Relaxed surfaces of TaW2Si6 (C222)

Miller indices refer to the conventional cell with roughly a = 4.7 Å, b = 8.1 Å, c = 6.6 Å. A slab's termination, or an adsorbate's site, needn't be the most stable one. Unless it was free, the lattice is the bulk crystal's, which may come from another functional.

A (001) slab (12 Si, 2 Ta and 4 W atoms), relaxed in r2SCAN:
18
Lattice="4.6526 0 0 2.3015 4.0435 0 0 0 25.8191" pbc="T T F"
Si 3.466 0.719 7.34
Si 3.488 3.324 7.34
W 1.151 2.022 7.661
Si 1.1 0.606 9.629
Si 5.854 3.438 9.629
Ta 3.477 2.022 9.66
W 2.326 0 11.829
Si 4.669 1.302 11.82
Si 2.285 2.742 11.82
Si 3.513 0.629 13.999
W 1.151 2.022 13.99
Si 3.441 3.414 13.999
Si 1.07 0.656 16.19
Ta 3.477 2.022 16.159
Si 5.884 3.387 16.19
W 2.326 0 18.159
Si 4.615 1.387 18.479
Si 2.34 2.657 18.479

A (201) slab (30 Si, 5 Ta and 10 W atoms), relaxed in r2SCAN:
45
Lattice="8.0246 0 0 -3.9928 6.9608 0 0 0 24.5097" pbc="T T F"
Si 3.143 2.166 7.513
Si -2.152 6.718 7.471
Si 0.686 2.553 7.66
W 4.442 4.411 7.728
Si 1.944 5.078 7.696
Ta 7.378 0.326 7.883
Si 5.536 2.164 8.088
Si -1.153 4.556 8.129
W 0.225 6.865 8.318
Si 3.122 3.607 9.645
W 1.768 1.307 9.725
Si 4.466 5.948 9.75
Si -0.733 1.902 9.961
Ta 0.613 4.247 9.972
Si 2.048 6.629 10.051
Si 4.257 1.456 10.332
Si -1.143 6.085 10.443
W 5.577 3.753 10.47
Si 0.411 0.532 11.841
Si 1.747 2.879 11.914
W 3.091 5.177 11.885
Ta 5.981 1.186 12.255
Si -0.669 3.56 12.255
Si 0.607 5.763 12.255
W 2.856 0.666 12.625
Si -2.462 5.317 12.596
Si 4.192 2.99 12.669
W 0.383 2.113 14.039
Si 1.757 4.405 14.067
Si 3.08 6.786 14.178
Si 4.634 0.483 14.459
Si 5.95 2.679 14.549
Ta -0.71 5.014 14.537
Si 2.84 2.242 14.759
W 4.189 4.553 14.784
Si -2.514 6.872 14.865
W 1.753 5.979 16.191
Si 7.051 1.286 16.422
Si 0.437 3.635 16.38
Ta 4.54 1.97 16.627
W 1.519 1.456 16.782
Si -2.216 4.234 16.849
Si -0.652 6.582 16.814
Si 2.808 3.845 17.038
Si 4.25 6.173 16.997

A (131) slab (30 Si, 5 Ta and 10 W atoms), relaxed in r2SCAN with the first 11 atoms held:
45
Lattice="8.0246 0 0 -3.964 6.9937 0 0 0 24.4606" pbc="T T F"
Si 3.379 1.915 10.436
Si 5.811 0.494 11.833
W -0.859 2.796 11.862
Si 0.487 5.102 11.895
Si 1.593 2.19 12.229
Si 2.909 4.449 12.239
W -3.747 6.818 12.235
Ta 3.35 0.335 12.597
Si 4.685 2.655 12.566
Si -1.949 5.008 12.627
Si 0.484 3.587 14.025
Si 4.462 1.305 7.444
Si -0.839 5.776 7.477
Si 1.65 5.51 7.64
Si 0.174 2.856 7.754
W 5.779 3.586 7.772
W 6.837 0.695 8.008
Si 3.235 3.48 7.959
Si -3.316 5.866 8.044
Ta 2.004 1.106 8.205
Si -0.809 4.402 9.625
W 0.462 6.707 9.723
Si 5.786 1.992 9.773
Si 0.208 1.362 10.043
W 1.64 3.729 10.003
Si 2.948 6.097 9.962
Si -2.042 6.534 10.302
Ta 4.68 4.23 10.351
Si 7.132 1.135 14.138
W 1.811 5.888 14.057
Si 1.561 0.526 14.438
W 2.932 2.956 14.429
Si 4.265 5.301 14.475
Si -0.629 5.72 14.703
Ta 6.054 3.422 14.789
Si 4.689 1.125 14.907
W 0.422 1.998 16.142
Si 1.86 4.204 16.446
Si 3.261 6.693 16.419
W -2.314 5.954 16.458
Si 2.772 1.297 16.736
Si 4.378 3.81 16.817
Ta 0.722 6.487 16.879
Si 5.978 1.795 16.981
Si -0.57 4.167 17.033

A (100) slab (60 Si, 10 Ta and 20 W atoms), relaxed in r2SCAN:
90
Lattice="8.0442 0 0 0 13.0764 0 0 0 26.5933" pbc="T T F"
Si 5.321 0.119 7.339
Si 2.723 12.958 7.339
Ta 0 0 7.511
Si 3.376 2.15 8.521
Si 0.648 2.199 8.526
Si 4.668 10.927 8.521
Si 7.397 10.878 8.526
Si 4.703 4.273 8.597
Si 7.482 4.318 8.598
Si 0.562 8.758 8.598
Si 3.341 8.804 8.597
W 6.05 2.151 8.763
W 2.067 4.257 8.836
W 5.977 8.819 8.836
W 1.994 10.925 8.763
Si 6.686 6.432 9.455
Si 1.358 6.644 9.455
Ta 4.022 6.538 9.709
Ta 4.022 0 9.797
Si 1.272 0.065 9.754
Si 6.772 13.012 9.754
Si 7.416 2.169 10.886
Si 0.678 4.331 10.88
Si 7.366 8.745 10.88
Si 0.629 10.907 10.886
W 2.028 2.128 11.02
Si 4.702 2.18 11.003
Si 3.366 4.32 10.98
W 6.047 4.354 10.961
W 1.997 8.722 10.961
Si 4.678 8.757 10.98
Si 3.342 10.896 11.003
W 6.016 10.949 11.02
Ta 0 6.538 12.039
Si 2.734 6.536 12.044
Si 5.311 6.541 12.044
Ta 0 0 12.179
Si 5.296 0.014 12.186
Si 2.748 13.063 12.186
Si 4.694 4.361 13.226
Si 3.35 8.716 13.226
Si 3.383 2.18 13.277
W 6.049 2.178 13.31
W 2.027 4.36 13.284
Si 7.405 4.359 13.316
Si 0.639 8.718 13.316
W 6.017 8.716 13.284
W 1.995 10.898 13.31
Si 4.661 10.897 13.277
Si 0.672 2.178 13.367
Si 7.372 10.899 13.367
Si 1.274 6.524 14.407
Ta 4.022 6.538 14.414
Si 6.77 6.552 14.407
Si 6.756 0.003 14.55
Si 1.288 13.074 14.55
Ta 4.022 0 14.554
W 2.025 2.184 15.632
Si 7.388 2.218 15.614
Si 0.68 4.358 15.59
W 6.05 4.41 15.573
W 1.994 8.666 15.573
Si 7.364 8.718 15.59
Si 0.656 10.858 15.614
W 6.019 10.892 15.632
Si 4.7 2.207 15.714
Si 3.394 4.369 15.707
Si 4.651 8.708 15.707
Si 3.344 10.869 15.714
Ta 0 6.538 16.796
Si 5.294 6.473 16.839
Si 2.75 6.603 16.839
Ta 0 0 16.884
Si 2.664 0.106 17.138
Si 5.38 12.971 17.138
W 6.089 2.281 17.757
W 2.028 4.387 17.831
W 6.016 8.689 17.831
W 1.955 10.796 17.757
Si 3.46 2.22 17.995
Si 0.681 2.265 17.996
Si 7.363 10.811 17.996
Si 4.584 10.856 17.995
Si 4.67 4.34 18.067
Si 7.398 4.389 18.073
Si 0.646 8.688 18.073
Si 3.374 8.737 18.067
Ta 4.022 6.538 19.083
Si 1.299 6.42 19.255
Si 6.745 6.657 19.255

A (021) slab (36 Si, 6 Ta and 12 W atoms), relaxed in r2SCAN with the first 22 atoms held:
54
Lattice="8.0246 0 0 -2.7263 8.9486 0 0 0 25.1974" pbc="T T F"
Si 5.155 2.753 10.896
Si -0.448 3.491 10.876
Si 3.792 7.227 10.896
Si -1.811 7.965 10.876
Si 3.379 1.029 11.489
Si 2.015 5.504 11.489
Si 6.471 0.789 12.011
W 0.898 1.496 12.033
Si 5.107 5.263 12.011
W -0.465 5.97 12.033
Ta 3.35 3.465 12.599
Ta 1.987 7.94 12.599
W 6.484 3.198 13.164
Si 0.889 3.978 13.186
W 5.121 7.672 13.164
Si -0.474 8.452 13.186
Si 4.685 1.427 13.709
Si 3.322 5.902 13.709
Si -0.172 1.13 14.322
Si 2.249 1.868 14.302
Si -1.535 5.604 14.322
Si 0.886 6.342 14.302
Si 2.669 4.277 7.506
Si 4.88 5.153 7.518
Si 0.544 2.611 8.017
Si -0.779 7.104 8.051
Si 3.849 2.317 8.455
Si 2.462 6.841 8.543
W 6.19 3.171 8.739
W 4.833 7.497 8.737
Ta 1.972 0.581 9.127
Ta 0.666 5.074 9.052
Si 7.491 1.07 9.559
Si 6.193 5.576 9.695
W 5.102 0.325 9.828
W 3.736 4.784 9.855
Si 1.95 2.976 10.134
Si 0.604 7.485 10.094
Si 4.763 3.846 15.056
Si 3.421 8.337 15.129
W 2.29 4.354 15.333
W 0.929 8.828 15.38
Si -0.174 3.638 15.483
Si -1.484 8.124 15.667
Ta 6.086 1.847 16.062
Ta 4.71 6.301 16.143
W 1.171 1.652 16.462
W -0.145 5.988 16.464
Si 2.208 6.765 16.644
Si 3.575 2.244 16.757
Si 6.128 4.279 17.152
Si 4.81 8.82 17.177
Si 1.142 4.016 17.665
Si 3.463 4.543 17.692

A (111) slab (18 Si, 3 Ta and 6 W atoms), relaxed in r2SCAN with the first 11 atoms held:
27
Lattice="4.6526 0 0 -2.3015 7.6875 0 0 0 24.637" pbc="T T F"
Si 1.085 3.507 10.309
Si -0.047 5.696 10.889
Ta 3.427 0.244 11.431
Si 3.468 2.825 11.413
W 2.277 5.005 11.998
W 1.101 2.107 12.583
Si -1.176 7.213 12.593
Si -0.052 4.321 13.112
Si 3.386 1.381 13.748
Si 1.077 6.523 13.707
Si 2.254 3.57 14.328
Si -0.025 0.167 7.458
Si 1 4.962 7.991
Ta 1.149 2.405 8.059
W -0.014 7.186 8.67
Si 3.512 1.686 8.994
W -1.213 4.226 9.213
Si 2.307 6.468 9.54
Si 1.023 0.992 10.259
Ta -1.198 5.778 14.809
Si 1.103 0.676 14.921
W -0.052 2.899 15.424
W 1.119 7.601 15.919
Si 1.175 5.077 16.221
Si 2.31 2.169 16.498
Si -1.304 4.547 17.176
Si -1.148 6.967 17.174

A (011) slab (30 Si, 5 Ta and 10 W atoms), relaxed in r2SCAN:
45
Lattice="4.6773 0 0 0 10.3661 0 0 0 27.6139" pbc="T T F"
Si 1.184 8.205 7.613
Si 0.047 5.097 7.946
Si 1.122 2.232 8.332
W 3.528 8.997 8.46
Ta 2.373 6.154 8.732
Si 1.168 10.248 8.943
W 3.508 3.253 9.296
Si 0.031 7.087 9.443
Si 3.433 0.837 9.772
Si 1.148 4.252 9.949
Si 2.299 8.358 10.482
Si 3.584 5.313 10.842
W 1.13 1.884 10.928
Ta 4.67 9.367 11.249
Si 3.549 2.94 11.72
W 1.178 6.415 11.679
Si 2.372 10.353 12.014
Si 1.108 4.001 12.507
Si 3.47 7.457 12.522
Si 4.66 1.107 13.02
W 3.502 5.052 13.409
Si 1.225 8.511 13.375
Ta 2.319 2.118 13.807
Si 1.225 6.092 14.239
W 3.502 9.551 14.205
Si 4.66 3.13 14.594
Si 1.108 0.236 15.107
Si 3.47 7.146 15.092
Si 2.372 4.25 15.6
Si 3.549 1.297 15.894
W 1.178 8.188 15.935
Ta 4.67 5.236 16.365
W 1.13 2.352 16.686
Si 3.584 9.29 16.772
Si 2.299 6.245 17.132
Si 1.148 10.351 17.664
Si 3.433 3.4 17.842
Si 0.031 7.516 18.171
W 3.508 0.983 18.318
Si 1.168 4.355 18.671
Ta 2.373 8.449 18.882
W 3.528 5.606 19.154
Si 1.122 2.005 19.282
Si 0.047 9.506 19.668
Si 1.184 6.398 20.001
